Relaxed structures from a DFT study of cyclo[CH(SiI)CHCHCHCH] adsorbed on Si-terminated MnP-type RhSi(011) (axes b < a < c)

They can include metastable forms and reference structures, such as a clean host or a free molecule. Learned potentials proposed many of the starting structures, and made any amorphous part.

A slab (C5H5IRh48Si49), relaxed in rev-vdW-DF2 with the first 48 atoms held:
108
Lattice="13.2151 0 0 -5.5688 11.9845 0 0 0 22.5" pbc="T T F"
Si 12.645 1.027 6
Si 5.431 1.414 6
Si 7.949 4.023 6
Si 0.735 4.41 6
Si 3.253 7.019 6
Si 9.255 7.406 6
Si -1.443 10.016 6
Si 4.559 10.403 6
Rh 10.353 0.718 6.726
Rh 1.421 2.201 6.726
Rh 5.657 3.714 6.726
Rh 9.94 5.197 6.726
Rh 0.961 6.71 6.726
Rh 5.244 8.194 6.726
Rh -3.735 9.707 6.726
Rh 0.548 11.19 6.726
Rh 3.475 0.243 6.992
Rh 7.711 1.756 6.992
Rh -1.221 3.239 6.992
Rh 3.015 4.752 6.992
Rh 7.298 6.235 6.992
Rh -1.681 7.748 6.992
Rh 2.602 9.231 6.992
Rh 6.838 10.744 6.992
Si 3.701 2.543 7.718
Si 9.702 2.93 7.718
Si -0.995 5.539 7.718
Si 5.006 5.926 7.718
Si 7.524 8.535 7.718
Si 0.31 8.922 7.718
Si 2.828 11.531 7.718
Si -4.386 11.918 7.718
Si 0.161 2.173 8.795
Si 6.162 2.559 8.795
Si 8.68 5.169 8.795
Si 1.466 5.556 8.795
Si 3.984 8.165 8.795
Si -3.23 8.552 8.795
Si -0.712 11.161 8.795
Si 5.289 11.548 8.795
Rh 6.848 0.35 9.521
Rh 11.084 1.863 9.521
Rh 2.152 3.346 9.521
Rh 6.388 4.859 9.521
Rh -2.544 6.343 9.521
Rh 1.692 7.856 9.521
Rh 5.975 9.339 9.521
Rh -3.004 10.852 9.521
Rh 4.22 1.391 9.738
Rh 8.447 2.921 9.737
Rh -0.477 4.391 9.742
Rh 3.747 5.92 9.743
Rh 8.053 7.39 9.733
Rh -0.95 8.92 9.733
Rh 7.582 11.918 9.732
Rh 3.357 10.409 9.777
Si 9.116 0.709 10.492
Si 1.933 1.074 10.506
Si 4.431 3.701 10.488
Si 10.445 4.084 10.494
Si -0.274 6.711 10.477
Si 5.765 7.071 10.482
Si 8.31 9.681 10.474
Si 1.05 10.072 10.496
Si 11.673 0.817 11.557
Si 4.722 9.396 11.641
Si 5.592 0.442 11.674
Si 0.926 3.465 11.651
Si 7 3.779 11.663
Si 9.416 6.444 11.654
Si 2.296 6.777 11.665
Si -2.472 9.802 11.716
Rh 6.779 10.565 12.142
Rh 7.101 6.139 12.244
Rh 3.276 0.161 12.289
Rh 7.727 1.543 12.259
Rh -1.387 3.172 12.295
Rh 3.012 4.559 12.284
Rh -1.702 7.579 12.25
Rh 2.433 9.159 12.291
Rh 0.644 1.155 12.534
Rh 5.025 2.626 12.5
Rh 9.228 4.167 12.516
Rh 0.301 5.635 12.495
Rh 4.516 7.146 12.463
Rh 8.78 8.567 12.515
Rh -0.188 10.15 12.505
Rh 4.208 11.595 12.718
Si 9.899 1.965 13.033
Si 2.72 2.319 13.036
Si 0.528 7.943 13.036
Si 5.247 4.939 13.079
Si -2.005 5.367 13.058
Si 1.832 11.311 13.09
Si 6.474 8.332 13.246
Si -4.231 10.946 13.273
Si 6.104 11.267 14.236
C -4.013 8.939 14.939
H 8.347 6.923 15.035
C 8.195 8.003 15.011
H -2.948 8.704 14.966
I -0.528 1.584 15.143
C 6.84 8.655 15.125
C -4.538 10.348 15.099
C 7.15 10.144 15.43
H 6.145 8.177 15.827
H -4.014 10.94 15.863
H 6.964 10.383 16.49

A slab (C5H5IRh48Si49), relaxed in rev-vdW-DF2 with the first 48 atoms held:
108
Lattice="13.2151 0 0 -5.5688 11.9845 0 0 0 22.5" pbc="T T F"
Si 12.645 1.027 6
Si 5.431 1.414 6
Si 7.949 4.023 6
Si 0.735 4.41 6
Si 3.253 7.019 6
Si 9.255 7.406 6
Si -1.443 10.016 6
Si 4.559 10.403 6
Rh 10.353 0.718 6.726
Rh 1.421 2.201 6.726
Rh 5.657 3.714 6.726
Rh 9.94 5.197 6.726
Rh 0.961 6.71 6.726
Rh 5.244 8.194 6.726
Rh -3.735 9.707 6.726
Rh 0.548 11.19 6.726
Rh 3.475 0.243 6.992
Rh 7.711 1.756 6.992
Rh -1.221 3.239 6.992
Rh 3.015 4.752 6.992
Rh 7.298 6.235 6.992
Rh -1.681 7.748 6.992
Rh 2.602 9.231 6.992
Rh 6.838 10.744 6.992
Si 3.701 2.543 7.718
Si 9.702 2.93 7.718
Si -0.995 5.539 7.718
Si 5.006 5.926 7.718
Si 7.524 8.535 7.718
Si 0.31 8.922 7.718
Si 2.828 11.531 7.718
Si -4.386 11.918 7.718
Si 0.161 2.173 8.795
Si 6.162 2.559 8.795
Si 8.68 5.169 8.795
Si 1.466 5.556 8.795
Si 3.984 8.165 8.795
Si -3.23 8.552 8.795
Si -0.712 11.161 8.795
Si 5.289 11.548 8.795
Rh 6.848 0.35 9.521
Rh 11.084 1.863 9.521
Rh 2.152 3.346 9.521
Rh 6.388 4.859 9.521
Rh -2.544 6.343 9.521
Rh 1.692 7.856 9.521
Rh 5.975 9.339 9.521
Rh -3.004 10.852 9.521
Rh 4.213 1.389 9.721
Rh 8.445 2.929 9.733
Rh -0.474 4.387 9.734
Rh 3.751 5.92 9.743
Rh 8.053 7.388 9.743
Rh -0.952 8.915 9.726
Rh 3.349 10.383 9.726
Rh 7.573 11.915 9.727
Si 9.123 0.711 10.469
Si 1.907 1.085 10.517
Si 4.43 3.699 10.486
Si 10.455 4.074 10.496
Si -0.265 6.7 10.469
Si 5.759 7.079 10.519
Si 8.287 9.693 10.477
Si 1.054 10.075 10.472
Si 11.697 0.849 11.61
Si 5.611 0.474 11.654
Si 0.912 3.408 11.686
Si 6.998 3.808 11.678
Si 9.411 6.437 11.661
Si 2.325 6.777 11.671
Si 4.753 9.411 11.652
Si -2.435 9.786 11.663
Rh 3.313 0.183 12.23
Rh 7.717 1.571 12.243
Rh -1.694 7.564 12.231
Rh 6.767 10.57 12.175
Rh -1.373 3.175 12.29
Rh 3 4.549 12.266
Rh 7.103 6.169 12.29
Rh 2.435 9.165 12.252
Rh 5.011 2.642 12.507
Rh 9.227 4.155 12.508
Rh 0.319 5.63 12.48
Rh 4.536 7.179 12.526
Rh 8.796 8.586 12.494
Rh -0.178 10.16 12.481
Rh 4.155 11.617 12.474
Rh 0.662 1.079 12.694
Si -1.988 5.339 13.046
Si 0.538 7.944 13.007
Si 1.838 11.339 13.032
Si 9.933 1.946 13.129
Si 2.692 2.305 13.095
Si 5.231 4.955 13.081
Si 6.48 8.449 13.33
Si -4.009 10.915 13.272
Si 6.835 11.675 14.197
H -2.831 8.463 14.927
C -3.858 8.831 14.951
H 8.256 6.948 15.09
C 8.243 8.039 15.074
C -4.203 10.291 15.091
C 6.98 8.851 15.187
C 7.49 10.307 15.435
I 10.625 1.032 15.698
H -3.587 10.852 15.809
H 6.266 8.493 15.94
H 7.326 10.593 16.486

A slab (C5H5IRh48Si49), relaxed in rev-vdW-DF2 with the first 48 atoms held:
108
Lattice="13.2151 0 0 -5.5688 11.9845 0 0 0 22.5" pbc="T T F"
Si 12.645 1.027 6
Si 5.431 1.414 6
Si 7.949 4.023 6
Si 0.735 4.41 6
Si 3.253 7.019 6
Si 9.255 7.406 6
Si -1.443 10.016 6
Si 4.559 10.403 6
Rh 10.353 0.718 6.726
Rh 1.421 2.201 6.726
Rh 5.657 3.714 6.726
Rh 9.94 5.197 6.726
Rh 0.961 6.71 6.726
Rh 5.244 8.194 6.726
Rh -3.735 9.707 6.726
Rh 0.548 11.19 6.726
Rh 3.475 0.243 6.992
Rh 7.711 1.756 6.992
Rh -1.221 3.239 6.992
Rh 3.015 4.752 6.992
Rh 7.298 6.235 6.992
Rh -1.681 7.748 6.992
Rh 2.602 9.231 6.992
Rh 6.838 10.744 6.992
Si 3.701 2.543 7.718
Si 9.702 2.93 7.718
Si -0.995 5.539 7.718
Si 5.006 5.926 7.718
Si 7.524 8.535 7.718
Si 0.31 8.922 7.718
Si 2.828 11.531 7.718
Si -4.386 11.918 7.718
Si 0.161 2.173 8.795
Si 6.162 2.559 8.795
Si 8.68 5.169 8.795
Si 1.466 5.556 8.795
Si 3.984 8.165 8.795
Si -3.23 8.552 8.795
Si -0.712 11.161 8.795
Si 5.289 11.548 8.795
Rh 6.848 0.35 9.521
Rh 11.084 1.863 9.521
Rh 2.152 3.346 9.521
Rh 6.388 4.859 9.521
Rh -2.544 6.343 9.521
Rh 1.692 7.856 9.521
Rh 5.975 9.339 9.521
Rh -3.004 10.852 9.521
Rh 4.223 1.398 9.732
Rh 8.442 2.907 9.742
Rh -0.473 4.393 9.739
Rh 8.051 7.387 9.72
Rh -0.953 8.905 9.729
Rh 3.766 5.937 9.774
Rh 3.345 10.385 9.751
Rh 7.564 11.897 9.768
Si 5.791 7.091 10.446
Si 1.029 10.093 10.446
Si 9.147 0.675 10.549
Si 1.946 1.081 10.461
Si 4.424 3.698 10.509
Si 10.444 4.08 10.474
Si -0.293 6.7 10.475
Si 8.238 9.687 10.492
Si 11.688 0.798 11.639
Si 2.234 6.71 11.605
Si 4.805 9.43 11.617
Si 5.627 0.451 11.657
Si 0.924 3.443 11.665
Si 6.987 3.777 11.666
Si 9.396 6.458 11.662
Si -2.379 9.755 11.653
Rh 2.473 9.078 12.243
Rh 3.339 0.147 12.251
Rh 7.716 1.554 12.287
Rh -1.392 3.159 12.275
Rh 3.001 4.544 12.316
Rh 7.077 6.162 12.251
Rh -1.715 7.557 12.262
Rh 6.781 10.595 12.393
Rh 0.718 1.136 12.457
Rh 5.018 2.622 12.526
Rh 9.207 4.169 12.486
Rh 0.285 5.614 12.48
Rh 4.443 7.092 12.486
Rh 8.778 8.621 12.491
Rh -0.131 10.113 12.495
Rh 4.165 11.58 12.736
Si 9.908 1.983 13.003
Si 2.7 2.314 13.042
Si -2.023 5.341 13.049
Si -4.108 10.908 12.996
Si 5.236 4.928 13.106
Si 0.49 7.909 13.132
Si 1.822 11.311 13.057
Si 6.482 8.292 13.294
Si 3.421 8.249 14.201
C 6.482 10.589 14.562
C 5.344 11.492 14.773
H 11.075 0.57 14.966
C 6.029 9.174 14.962
H 7.41 10.931 15.031
C 4.213 10.784 15.165
C 4.523 9.324 15.345
H 3.325 11.245 15.599
I 1.494 7.4 15.788
H 6.608 8.771 15.809
H 4.325 9.015 16.385

A slab (C5H5IRh48Si49), relaxed in rev-vdW-DF2 with the first 48 atoms held:
108
Lattice="13.2151 0 0 -5.5688 11.9845 0 0 0 22.5" pbc="T T F"
Si 12.645 1.027 6
Si 5.431 1.414 6
Si 7.949 4.023 6
Si 0.735 4.41 6
Si 3.253 7.019 6
Si 9.255 7.406 6
Si -1.443 10.016 6
Si 4.559 10.403 6
Rh 10.353 0.718 6.726
Rh 1.421 2.201 6.726
Rh 5.657 3.714 6.726
Rh 9.94 5.197 6.726
Rh 0.961 6.71 6.726
Rh 5.244 8.194 6.726
Rh -3.735 9.707 6.726
Rh 0.548 11.19 6.726
Rh 3.475 0.243 6.992
Rh 7.711 1.756 6.992
Rh -1.221 3.239 6.992
Rh 3.015 4.752 6.992
Rh 7.298 6.235 6.992
Rh -1.681 7.748 6.992
Rh 2.602 9.231 6.992
Rh 6.838 10.744 6.992
Si 3.701 2.543 7.718
Si 9.702 2.93 7.718
Si -0.995 5.539 7.718
Si 5.006 5.926 7.718
Si 7.524 8.535 7.718
Si 0.31 8.922 7.718
Si 2.828 11.531 7.718
Si -4.386 11.918 7.718
Si 0.161 2.173 8.795
Si 6.162 2.559 8.795
Si 8.68 5.169 8.795
Si 1.466 5.556 8.795
Si 3.984 8.165 8.795
Si -3.23 8.552 8.795
Si -0.712 11.161 8.795
Si 5.289 11.548 8.795
Rh 6.848 0.35 9.521
Rh 11.084 1.863 9.521
Rh 2.152 3.346 9.521
Rh 6.388 4.859 9.521
Rh -2.544 6.343 9.521
Rh 1.692 7.856 9.521
Rh 5.975 9.339 9.521
Rh -3.004 10.852 9.521
Rh 4.221 1.401 9.737
Rh 8.441 2.927 9.733
Rh -0.47 4.408 9.732
Rh 3.747 5.912 9.743
Rh 8.053 7.392 9.733
Rh -0.953 8.907 9.738
Rh 3.353 10.386 9.743
Rh 7.588 11.924 9.777
Si 9.116 0.717 10.48
Si 1.933 1.075 10.492
Si 4.434 3.703 10.494
Si 10.411 4.126 10.474
Si -0.277 6.699 10.507
Si 5.765 7.074 10.477
Si 8.256 9.691 10.496
Si 1.053 10.072 10.487
Si 11.664 0.751 11.64
Si 0.955 3.439 11.558
Si 5.608 0.449 11.663
Si 7.007 3.764 11.653
Si 9.494 6.382 11.716
Si 2.315 6.793 11.651
Si 4.741 9.431 11.665
Si -2.392 9.752 11.674
Rh -1.359 3.109 12.141
Rh 7.705 1.535 12.242
Rh 7.153 6.144 12.249
Rh 3.275 0.168 12.26
Rh 3.024 4.572 12.294
Rh -1.672 7.533 12.29
Rh 2.428 9.146 12.284
Rh 6.844 10.56 12.29
Rh 5.021 2.634 12.516
Rh 9.2 4.081 12.514
Rh 0.338 5.564 12.536
Rh 4.546 7.142 12.495
Rh 8.847 8.601 12.505
Rh -0.173 10.157 12.5
Rh 4.139 11.6 12.461
Rh 0.658 1.211 12.72
Si 2.742 2.315 13.034
Si 0.52 7.937 13.036
Si 6.544 8.32 13.037
Si 5.275 4.937 13.058
Si -4.166 10.922 13.091
Si 1.831 11.334 13.078
Si 9.96 1.89 13.243
Si -1.943 5.27 13.274
Si -0.443 2.791 14.237
C 9.352 4.618 14.928
H 7.884 2.992 15.021
C 8.928 3.31 15
H 8.689 5.484 14.957
C 10.091 2.357 15.121
C 10.849 4.736 15.097
I 1.213 4.682 15.152
C 11.309 3.266 15.429
H 9.948 1.526 15.822
H -2.054 5.461 15.863
H 11.603 3.198 16.489

A slab (C5H5IRh48Si49), relaxed in rev-vdW-DF2 with the first 48 atoms held:
108
Lattice="13.2151 0 0 -5.5688 11.9845 0 0 0 22.5" pbc="T T F"
Si 12.645 1.027 6
Si 5.431 1.414 6
Si 7.949 4.023 6
Si 0.735 4.41 6
Si 3.253 7.019 6
Si 9.255 7.406 6
Si -1.443 10.016 6
Si 4.559 10.403 6
Rh 10.353 0.718 6.726
Rh 1.421 2.201 6.726
Rh 5.657 3.714 6.726
Rh 9.94 5.197 6.726
Rh 0.961 6.71 6.726
Rh 5.244 8.194 6.726
Rh -3.735 9.707 6.726
Rh 0.548 11.19 6.726
Rh 3.475 0.243 6.992
Rh 7.711 1.756 6.992
Rh -1.221 3.239 6.992
Rh 3.015 4.752 6.992
Rh 7.298 6.235 6.992
Rh -1.681 7.748 6.992
Rh 2.602 9.231 6.992
Rh 6.838 10.744 6.992
Si 3.701 2.543 7.718
Si 9.702 2.93 7.718
Si -0.995 5.539 7.718
Si 5.006 5.926 7.718
Si 7.524 8.535 7.718
Si 0.31 8.922 7.718
Si 2.828 11.531 7.718
Si -4.386 11.918 7.718
Si 0.161 2.173 8.795
Si 6.162 2.559 8.795
Si 8.68 5.169 8.795
Si 1.466 5.556 8.795
Si 3.984 8.165 8.795
Si -3.23 8.552 8.795
Si -0.712 11.161 8.795
Si 5.289 11.548 8.795
Rh 6.848 0.35 9.521
Rh 11.084 1.863 9.521
Rh 2.152 3.346 9.521
Rh 6.388 4.859 9.521
Rh -2.544 6.343 9.521
Rh 1.692 7.856 9.521
Rh 5.975 9.339 9.521
Rh -3.004 10.852 9.521
Rh 4.223 1.395 9.736
Rh -0.473 4.385 9.715
Rh 3.753 5.916 9.738
Rh -0.946 8.902 9.749
Rh 3.344 10.38 9.741
Rh 7.572 11.915 9.727
Rh 8.457 2.947 9.781
Rh 8.061 7.418 9.792
Si -0.244 6.68 10.439
Si 8.247 9.725 10.439
Si 9.117 0.708 10.491
Si 1.931 1.09 10.487
Si 4.423 3.702 10.479
Si 10.469 4.085 10.498
Si 5.757 7.064 10.509
Si 1.047 10.069 10.52
Si 2.314 6.784 11.65
Si -2.369 9.808 11.587
Si 5.623 0.456 11.669
Si 11.708 0.773 11.656
Si 0.903 3.448 11.65
Si 6.982 3.771 11.673
Si 9.436 6.355 11.65
Si 4.736 9.432 11.659
Rh -1.402 3.155 12.234
Rh 6.863 10.532 12.237
Rh 3.313 0.167 12.278
Rh 7.703 1.551 12.309
Rh 2.991 4.578 12.255
Rh 7.126 6.154 12.321
Rh -1.752 7.553 12.267
Rh 2.434 9.147 12.294
Rh 0.71 1.157 12.506
Rh 4.991 2.627 12.501
Rh 0.284 5.626 12.464
Rh 4.532 7.156 12.526
Rh 4.154 11.603 12.496
Rh 9.16 4.124 12.561
Rh 8.867 8.575 12.576
Rh -0.184 10.132 12.58
Si 9.964 1.919 13.035
Si 5.202 4.934 13.031
Si 0.567 7.894 13.038
Si -4.16 10.936 13.011
Si 2.692 2.349 13.052
Si 6.527 8.329 13.077
Si 1.847 11.316 13.062
Si -1.944 5.278 13.269
Si -2.765 8.109 14.266
C 9.278 4.58 14.818
H 9.254 3.527 15.114
C 10.564 5.356 15.062
H 7.154 5.078 15.343
C 8.192 5.408 15.313
I -1.483 10.014 15.44
C -3.096 6.737 15.606
H -1.952 4.849 15.748
C 8.646 6.594 15.795
H 8.023 7.378 16.229
H -2.556 7.045 16.517
